Relaxed surfaces of Ta15GeSnC14 (P3m1)

Miller indices refer to the conventional cell with roughly a = 3.2 Å, c = 42.8 Å. A slab's termination, or an adsorbate's site, needn't be the most stable one. Unless it was free, the lattice is the bulk crystal's, which may come from another functional.

A (0001) slab (14 C, 1 Ge, 1 Sn and 15 Ta atoms), relaxed in r2SCAN with the first 25 atoms held:
31
Lattice="3.1616 0 0 -1.5808 2.738 0 0 0 55.1042" pbc="T T F"
Ta 0 0 12.246
C 0 1.825 13.552
Ta 1.581 0.913 14.869
C 0 0 16.13
Ta 0 1.825 17.399
C 1.581 0.913 18.702
Ta 0 0 20.001
C 0 1.825 21.276
Ta 1.581 0.913 22.556
C 0 0 23.846
Ta 0 1.825 25.136
C 1.581 0.913 26.423
Ta 0 0 27.706
C 0 1.825 28.992
Ta 1.581 0.913 30.28
C 0 0 31.569
Ta 0 1.825 32.855
C 1.581 0.913 34.138
Ta 0 0 35.42
C 0 1.825 36.713
Ta 1.581 0.913 38.008
C 0 0 39.283
Ta 0 1.825 40.55
C 1.581 0.913 41.861
Ta 0 0 43.162
Sn 0 0 7.256
Ta 0 1.825 9.788
C 1.581 0.913 10.953
C 0 1.825 44.455
Ta 1.581 0.913 45.627
Ge 0 0 47.906

A (01-13) slab (56 C, 4 Ge, 4 Sn and 60 Ta atoms), relaxed in r2SCAN with the first 48 atoms held:
124
Lattice="3.1616 0 0 -1.5808 43.6666 0 0 0 25.5842" pbc="T T F"
C 0 1.947 10.794
C 1.581 35.164 10.936
C 0 40.388 10.865
C 0 29.934 11.009
Ta 1.581 13.813 11.309
Ta 0 18.959 11.252
Sn 1.581 23.769 11.26
Ta 1.581 3.384 11.448
Ta 0 8.604 11.377
Ta 1.581 41.827 11.519
Ta 0 36.611 11.589
Ta 0 26.256 11.713
Ta 1.581 31.399 11.658
Ge 1.581 21.134 11.765
C 1.581 10.045 12.03
C 0 15.273 11.958
C 0 4.822 12.102
C 1.581 38.035 12.245
C 0 43.262 12.173
C 0 32.809 12.317
C 1.581 27.572 12.391
Ta 1.581 16.722 12.61
Ta 0 11.489 12.683
Ta 0 1.027 12.828
Ta 1.581 6.257 12.756
Ta 0 39.464 12.901
Ta 0 28.995 13.047
Ta 1.581 34.227 12.974
C 1.581 12.913 13.34
C 0 18.153 13.265
C 0 7.688 13.411
C 1.581 2.462 13.483
C 0 35.679 13.626
C 1.581 40.903 13.554
C 1.581 30.449 13.698
Ta 1.581 19.474 13.941
Sn 0 24.284 13.949
Ta 0 14.328 13.998
Ta 0 3.899 14.137
Ta 1.581 9.119 14.066
Ta 0 42.342 14.208
Ta 0 31.914 14.347
Ta 1.581 37.126 14.278
Ta 1.581 26.771 14.402
Ge 0 21.649 14.454
C 1.581 15.788 14.647
C 0 10.56 14.72
C 1.581 5.337 14.791
Ta 0 0.06 7.696
Ta 0 38.494 7.779
Ta 0 27.983 7.904
Ta 1.581 33.256 7.856
C 1.581 1.408 8.022
C 0 17.33 8.046
C 1.581 12.067 8.116
C 1.581 39.863 8.086
C 0 6.814 8.178
Sn 0 23.33 8.178
C 1.581 29.362 8.246
C 0 34.632 8.157
Ta 1.581 18.45 8.599
Ta 0 13.241 8.722
Ta 1.581 7.985 8.784
Ge 0 20.689 8.796
Ta 0 2.774 8.887
Ta 0 41.208 8.887
Ta 0 30.738 9.011
Ta 1.581 35.973 8.954
Ta 1.581 25.627 9.083
C 1.581 4.237 9.346
C 1.581 14.764 9.3
C 0 9.51 9.358
C 1.581 42.732 9.482
C 1.581 32.26 9.631
C 0 37.499 9.558
C 0 26.998 9.726
Ta 1.581 10.923 9.816
Ta 0 16.164 9.801
Ta 0 5.656 9.873
Ta 1.581 0.491 10.201
Ta 0 33.711 10.345
Ta 1.581 38.94 10.27
Ta 1.581 28.456 10.395
C 0 12.383 10.637
C 1.581 17.626 10.573
C 1.581 7.144 10.695
C 0 0.14 14.89
C 0 38.572 14.945
C 1.581 33.338 15.019
C 0 28.095 15.087
Ta 1.581 12.012 15.312
Ta 0 17.257 15.257
Ta 0 6.791 15.384
Ta 1.581 1.631 15.713
Ta 1.581 29.565 15.842
Ta 0 34.803 15.84
Ta 1.581 40.036 15.76
C 1.581 18.728 15.938
C 0 13.46 16.027
C 1.581 8.217 16.106
C 0 3.047 16.24
C 0 41.445 16.229
C 1.581 36.2 16.298
C 0 30.965 16.353
Ta 1.581 14.987 16.642
Ta 0 20.12 16.609
Ta 1.581 4.509 16.698
Ta 0 9.747 16.699
Ta 1.581 42.968 16.801
Ta 1.581 32.479 16.935
Ta 0 37.734 16.866
Sn 1.581 24.824 17.009
Ta 0 27.297 17.074
Ge 1.581 22.152 17.269
C 1.581 0.474 17.406
C 0 16.35 17.421
C 1.581 11.086 17.501
C 0 33.655 17.539
C 1.581 38.898 17.472
C 0 5.876 17.563
C 1.581 28.416 17.612
Ta 1.581 17.727 17.747
Ta 0 12.46 17.802
Ta 1.581 7.224 17.89

A (01-13) slab (56 C, 4 Ge, 4 Sn and 60 Ta atoms), relaxed in r2SCAN with the first 45 atoms held:
124
Lattice="3.1616 0 0 -1.5808 43.6666 0 0 0 25.4631" pbc="T T F"
Ta 0 16.207 10.791
Ta 0 5.741 10.937
Ta 1.581 10.974 10.864
Ta 1.581 0.512 11.009
Ta 1.581 38.949 11.081
Ta 1.581 28.48 11.228
Ta 0 33.712 11.155
C 1.581 17.638 11.446
C 0 12.398 11.52
C 1.581 7.173 11.592
C 0 1.947 11.664
C 0 40.388 11.735
C 1.581 35.164 11.806
C 0 29.934 11.879
Ta 0 18.959 12.122
Sn 1.581 23.769 12.13
Ta 0 8.604 12.247
Ta 1.581 13.813 12.179
Ta 1.581 3.384 12.318
Ta 1.581 41.827 12.389
Ta 1.581 31.399 12.527
Ta 0 36.611 12.458
Ge 1.581 21.134 12.635
Ta 0 26.256 12.583
C 0 15.273 12.828
C 1.581 10.045 12.9
C 0 4.822 12.971
C 0 43.262 13.043
C 1.581 38.035 13.115
C 0 32.809 13.187
C 1.581 27.572 13.26
Ta 1.581 16.722 13.48
Ta 1.581 6.257 13.626
Ta 0 11.489 13.553
Ta 0 1.027 13.698
Ta 1.581 34.227 13.844
Ta 0 39.464 13.771
Ta 0 28.995 13.917
C 0 18.153 14.135
C 1.581 12.913 14.21
C 0 7.688 14.281
C 1.581 2.462 14.353
C 1.581 40.903 14.424
C 0 35.679 14.495
C 1.581 30.449 14.568
C 0 14.461 7.617
C 0 3.952 7.745
C 1.581 9.19 7.673
C 0 42.391 7.817
C 1.581 37.162 7.892
C 0 31.943 7.96
C 1.581 26.642 8.085
Ta 1.581 15.631 8.217
Ta 1.581 5.116 8.347
Ta 0 10.349 8.278
Ta 1.581 43.554 8.419
Ta 0 38.327 8.491
Ta 1.581 33.11 8.558
Ta 0 27.875 8.659
C 1.581 11.9 8.838
C 0 17.214 8.756
C 0 6.652 8.912
C 1.581 1.422 8.987
Sn 0 23.254 9.14
C 0 34.635 9.134
C 1.581 39.861 9.058
C 1.581 29.405 9.182
Ta 0 13.285 9.298
Ta 1.581 8.042 9.379
Ta 0 2.812 9.455
Ta 1.581 18.452 9.46
Ta 0 41.251 9.527
Ta 1.581 36.024 9.606
Ge 0 20.608 9.652
Ta 0 30.803 9.666
Ta 1.581 25.666 9.824
C 1.581 14.756 10.131
C 0 9.514 10.199
C 1.581 4.285 10.272
C 1.581 42.724 10.343
C 0 37.498 10.416
C 1.581 32.263 10.477
C 0 27.002 10.562
Ta 0 14.352 14.813
Ta 1.581 19.546 14.772
Ta 0 3.916 14.946
Ta 1.581 9.141 14.871
Ta 0 42.358 15.019
Ta 1.581 37.135 15.098
Sn 0 24.359 15.203
Ta 1.581 26.734 15.242
Ta 0 31.907 15.175
Ge 0.001 21.684 15.426
C 1.581 15.812 15.508
C 0 10.588 15.581
C 0 0.133 15.727
C 1.581 5.36 15.654
C 0 38.575 15.801
C 0 28.079 15.924
C 1.581 33.345 15.877
Ta 0 17.326 16.119
Ta 1.581 12.111 16.191
Ta 1.581 1.654 16.333
Ta 0 6.882 16.261
Ta 1.581 40.093 16.404
Ta 0 34.866 16.477
Ta 1.581 29.592 16.558
C 1.581 18.647 16.928
C 0 13.461 16.99
C 0 2.996 17.133
C 1.581 8.225 17.061
C 0 41.436 17.205
Ta 1.58 14.827 17.304
C 0 30.956 17.339
C 1.581 36.209 17.277
Ta 1.58 4.367 17.434
Ta 0 9.596 17.362
Ta 0 20.012 17.385
Ta 1.581 42.806 17.507
Ta 0 37.578 17.583
Ta 0 27.021 17.699
Ta 1.581 32.333 17.651
Ge 1.581 21.987 18.299
Sn 1.581 24.711 18.304

A (01-12) slab (56 C, 4 Ge, 4 Sn and 60 Ta atoms), relaxed in r2SCAN with the first 52 atoms held:
124
Lattice="3.1616 0 0 0 43.2353 0 0 0 26.9944" pbc="T T F"
Ta 1.581 13.546 11.418
Ta 1.581 28.244 11.382
C 1.581 42.537 11.397
Ta 0 33.471 11.634
C 0 4.523 11.65
Ta 0 18.686 11.682
C 1.581 9.741 11.904
Ta 1.581 38.702 11.886
Sn 1.581 23.486 11.989
Ta 0 0.691 12.139
C 0 29.655 12.121
C 0 14.963 12.157
Ge 1.581 20.825 12.329
Ta 1.581 5.914 12.392
C 1.581 34.879 12.374
Ta 0 11.141 12.645
Ta 0 25.94 12.596
C 0 40.098 12.628
C 1.581 2.082 12.882
Ta 1.581 16.369 12.898
Ta 1.581 31.077 12.86
C 0 7.302 13.135
Ta 0 36.283 13.115
C 1.581 12.521 13.389
C 1.581 27.211 13.354
Ta 1.581 41.493 13.37
Ta 0 3.475 13.624
C 0 17.756 13.641
C 0 32.443 13.606
Ta 1.581 8.689 13.878
C 1.581 37.663 13.859
Ta 0 13.893 14.134
Ta 0 28.59 14.098
C 0 42.884 14.113
C 1.581 4.87 14.366
Ta 1.581 19.033 14.398
Ta 1.581 33.817 14.35
C 0 10.087 14.62
Ta 0 39.049 14.602
Sn 0 23.833 14.705
C 1.581 30.001 14.837
Ta 1.581 1.038 14.855
C 1.581 15.31 14.873
Ge 0 21.172 15.045
Ta 0 6.261 15.108
C 0 35.226 15.09
Ta 1.581 26.287 15.312
C 1.581 40.444 15.344
Ta 1.581 11.488 15.361
C 0 2.428 15.598
Ta 0 16.716 15.614
Ta 0 31.423 15.576
C 1.581 1.434 7.707
C 0 6.776 7.893
C 1.581 12.005 8.127
Ta 0 2.62 8.295
C 0 17.262 8.382
Ta 1.581 7.899 8.579
Ta 0 13.137 8.804
C 1.581 4.158 8.928
Sn 0 23.245 8.892
Ta 0 27.917 8.889
Ta 1.581 18.345 9.004
C 0 9.386 9.227
Ta 1.581 33.178 9.156
Ge 0 20.568 9.346
C 1.581 29.272 9.308
Ta 0 38.423 9.406
Ta 1.581 0.407 9.468
Ta 0 5.498 9.495
C 1.581 14.622 9.475
C 0 34.531 9.545
Ta 1.581 10.761 9.76
C 1.581 39.766 9.805
Ta 1.581 25.49 9.929
Ta 0 15.988 10.062
C 0 1.692 10.173
Ta 0 30.602 10.173
C 1.581 6.946 10.431
Ta 1.581 35.819 10.438
C 0 12.166 10.665
C 0 26.812 10.652
Ta 0 41.086 10.699
C 1.581 17.397 10.922
C 1.581 32.068 10.882
Ta 1.581 3.125 10.956
C 0 37.301 11.122
Ta 0 8.383 11.227
Ta 1.581 36.583 15.764
C 1.581 7.665 15.87
Ta 0 41.842 16.038
C 0 12.895 16.114
C 0 27.566 16.077
Ta 1.581 3.88 16.296
C 1.581 32.799 16.329
C 1.581 18.157 16.351
Ta 0 9.146 16.557
C 0 38.019 16.563
C 1.581 0.038 16.822
Ta 1.581 14.369 16.82
Ta 1.581 28.982 16.92
Ta 0 19.499 17.104
C 0 5.199 17.19
Ta 0 34.207 17.235
Ta 0 1.325 17.527
C 1.581 10.434 17.451
C 0 30.349 17.517
Ta 1.581 39.469 17.498
Ta 1.581 6.543 17.588
C 0 15.683 17.699
Ta 0 11.785 17.841
Sn 1.581 24.176 17.783
C 1.581 35.579 17.766
Ge 1.581 21.491 17.884
Ta 0 26.643 18.009
Ta 1.581 17.038 18.102
C 0 40.808 18.066
Ta 1.581 31.827 18.19
Ta 0 37.068 18.413
C 1.581 27.726 18.616
Ta 1.581 42.346 18.699
C 0 32.962 18.867
C 1.581 38.189 19.1
C 0 0.297 19.288

A (01-12) slab (56 C, 4 Ge, 4 Sn and 60 Ta atoms), relaxed in r2SCAN with the first 45 atoms held:
124
Lattice="3.1616 0 0 0 43.2353 0 0 0 25.5605" pbc="T T F"
C 1.581 26.518 10.924
Ta 1.581 40.799 10.94
C 1.581 11.828 10.959
Ta 0 2.782 11.194
C 0 17.062 11.211
C 0 31.75 11.176
Ta 1.581 7.996 11.449
C 1.581 36.97 11.429
Ta 0 13.2 11.704
Ta 0 27.897 11.668
C 0 42.191 11.683
C 1.581 4.176 11.936
Ta 1.581 33.124 11.92
Ta 1.581 18.339 11.968
C 0 9.394 12.19
Ta 0 38.355 12.172
Sn 0 23.14 12.275
Ta 1.581 0.344 12.425
C 1.581 14.616 12.443
C 1.581 29.308 12.408
Ge 0 20.478 12.615
Ta 0 5.568 12.679
C 0 34.533 12.661
Ta 1.581 10.794 12.931
Ta 1.581 25.593 12.882
C 1.581 39.751 12.914
Ta 0 30.73 13.146
C 0 1.735 13.168
Ta 0 16.022 13.184
C 1.581 6.955 13.421
Ta 1.581 35.936 13.401
C 0 26.865 13.64
C 0 12.175 13.675
Ta 0 41.146 13.656
Ta 1.581 3.129 13.91
C 1.581 17.409 13.927
C 1.581 32.096 13.892
C 0 37.316 14.145
Ta 0 8.343 14.164
Ta 1.581 13.546 14.42
Ta 1.581 28.244 14.384
C 1.581 42.537 14.399
Ta 0 33.471 14.636
C 0 4.523 14.652
Ta 0 18.686 14.684
Ta 1.581 24.969 7.667
C 1.581 39.18 7.658
Ta 1.581 10.12 7.776
C 0 1.202 7.899
Ta 0 15.295 8.007
Ta 0 30.047 7.964
C 1.581 6.386 8.134
C 0 26.246 8.131
C 0 11.475 8.167
Ta 1.581 35.205 8.217
Ta 0 40.323 8.311
C 1.581 16.672 8.412
C 1.581 31.382 8.371
Ta 1.581 2.328 8.578
Ta 0 7.52 8.732
C 0 36.518 8.657
Ta 1.581 12.762 9.047
Ta 1.581 27.53 9.029
C 1.581 41.819 8.974
Sn 1.581 22.647 9.095
C 0 3.819 9.246
Ta 0 17.905 9.267
Ta 0 32.681 9.253
Ta 1.581 37.958 9.316
C 1.581 9.058 9.504
Ta 0 43.192 9.532
Ge 1.581 20.035 9.629
C 0 14.244 9.746
C 0 28.954 9.724
Ta 1.581 5.179 9.805
C 1.581 34.158 9.958
Ta 0 25.157 10.198
C 0 39.392 10.171
Ta 0 10.437 10.296
C 1.581 1.369 10.439
Ta 1.581 15.638 10.542
Ta 1.581 30.338 10.468
C 0 6.601 10.699
Ta 0 35.558 10.77
Ta 1.581 38.728 14.81
C 1.581 9.744 14.917
Ta 0 0.72 15.088
C 0 29.667 15.136
C 0 14.95 15.181
Ta 1.581 5.92 15.323
Sn 1.581 23.534 15.253
Ge 1.581 20.864 15.357
C 1.581 34.893 15.404
Ta 0 25.95 15.624
C 0 40.128 15.623
Ta 0 11.157 15.813
C 1.581 2.108 15.876
C 0 7.294 16.112
Ta 1.581 16.378 16.059
Ta 1.581 31.081 16.06
Ta 0 36.33 16.262
Ta 1.581 41.606 16.323
C 1.581 12.525 16.357
C 1.581 27.125 16.378
Ta 0 3.574 16.566
C 0 32.449 16.606
C 0 17.786 16.761
Ta 1.581 8.819 16.885
C 1.581 37.765 16.917
Ta 0 14.022 17.04
Ta 0 28.68 16.987
Ta 1.581 19.109 17.238
C 0 42.899 17.205
Ta 1.581 33.963 17.262
C 1.581 4.872 17.441
Ta 0 39.08 17.364
C 0 9.962 17.479
Ta 1.581 1.007 17.6
C 1.581 15.141 17.721
C 1.581 29.811 17.664
Ta 0 6.221 17.839
C 0 35.1 17.917
Ge 0 21.138 18.045
Sn 0 23.878 18.161

A (01-11) slab (56 C, 4 Ge, 4 Sn and 60 Ta atoms), relaxed in r2SCAN with the first 65 atoms held:
124
Lattice="3.1616 0 0 -1.5808 42.9744 0 0 0 29.0537" pbc="T T F"
C 0 26.563 11.658
C 1.581 39.469 11.749
C 1.581 9.393 11.84
Ta 1.581 35.631 11.994
Ta 1.581 5.543 12.086
Ta 0 18.334 12.184
C 1.581 31.768 12.241
C 1.581 1.687 12.332
C 0 14.589 12.423
Ta 1.581 27.892 12.488
Ta 0 40.814 12.578
Ta 0 10.744 12.668
Sn 1.581 23.106 12.794
C 0 36.961 12.824
C 0 6.881 12.915
Ge 1.581 20.428 12.965
Ta 0 33.092 13.071
Ta 0 3.031 13.161
Ta 1.581 15.945 13.251
C 0 29.253 13.316
C 1.581 42.156 13.406
C 1.581 12.074 13.498
Ta 0 25.516 13.554
Ta 1.581 8.219 13.744
Ta 1.581 38.297 13.653
C 1.581 34.451 13.898
C 1.581 4.376 13.989
C 0 17.282 14.08
Ta 1.581 30.626 14.143
Ta 1.581 0.521 14.235
Ta 0 13.396 14.328
C 1.581 26.737 14.391
C 0 39.643 14.481
C 0 9.567 14.572
Ta 0 35.805 14.726
Ta 0 5.718 14.818
Ta 1.581 18.509 14.916
C 0 31.942 14.973
C 0 1.862 15.064
C 1.581 14.763 15.155
Ta 0 28.066 15.22
Ta 1.581 40.989 15.31
Ta 1.581 10.918 15.401
Sn 0 23.28 15.526
C 1.581 7.056 15.647
C 1.581 37.136 15.556
Ge 0 20.603 15.697
Ta 1.581 33.267 15.803
Ta 1.581 3.206 15.893
Ta 0 16.119 15.983
C 1.581 29.428 16.048
C 0 42.33 16.139
C 0 12.248 16.23
Ta 1.581 25.691 16.287
Ta 0 38.472 16.385
Ta 0 8.393 16.476
C 0 34.626 16.631
C 0 4.55 16.722
C 1.581 17.457 16.812
Ta 0 30.8 16.875
Ta 0 0.695 16.968
Ta 1.581 13.571 17.06
C 0 26.911 17.123
C 1.581 39.818 17.214
C 1.581 9.742 17.305
C 0 6.557 7.712
C 1.581 11.89 8.243
Ta 1.581 7.703 8.37
C 0 17.123 8.8
Ta 0 12.976 8.998
C 0 9.2 9.105
Ta 0 5.423 9.414
Ta 1.581 18.167 9.487
Ta 1.581 10.505 9.75
C 1.581 14.416 9.743
Sn 0 23.079 9.691
C 0 1.508 9.832
Ge 0 20.37 9.97
Ta 0 27.759 9.969
C 1.581 6.663 10.188
Ta 1.581 2.727 10.389
Ta 0 15.751 10.399
C 1.581 29.075 10.49
Ta 1.581 33.011 10.593
C 0 11.893 10.778
Ta 1.581 25.263 10.872
Ta 0 8.027 11.063
C 0 34.338 11.056
Ta 0 38.198 11.173
C 0 4.18 11.258
C 1.581 17.102 11.343
Ta 0 30.348 11.442
Ta 0 0.451 11.545
Ta 1.581 13.259 11.662
Ta 1.581 35.938 17.39
Ta 1.581 5.786 17.509
Ta 0 18.757 17.633
C 1.581 32.125 17.714
C 1.581 2.059 17.795
Ta 0 11.011 17.881
C 0 14.895 17.985
Ta 0 41.186 17.989
Ta 1.581 28.276 18.061
C 0 37.325 18.275
Ta 1.581 16.213 18.483
Ge 1.581 20.711 18.544
Sn 1.581 23.408 18.61
Ta 0 3.51 18.665
C 0 29.601 18.742
Ta 0 33.475 18.705
C 1.581 42.551 18.865
Ta 0 25.864 18.993
C 1.581 4.73 19.221
C 1.581 34.809 19.327
Ta 1.581 38.72 19.301
Ta 1.581 31.038 19.509
Ta 1.581 0.816 19.638
C 1.581 26.905 19.669
C 0 40.015 19.952
Ta 0 36.259 20.061
C 0 32.126 20.256
Ta 1.581 41.514 20.686
C 1.581 37.338 20.815
C 0 42.659 21.342
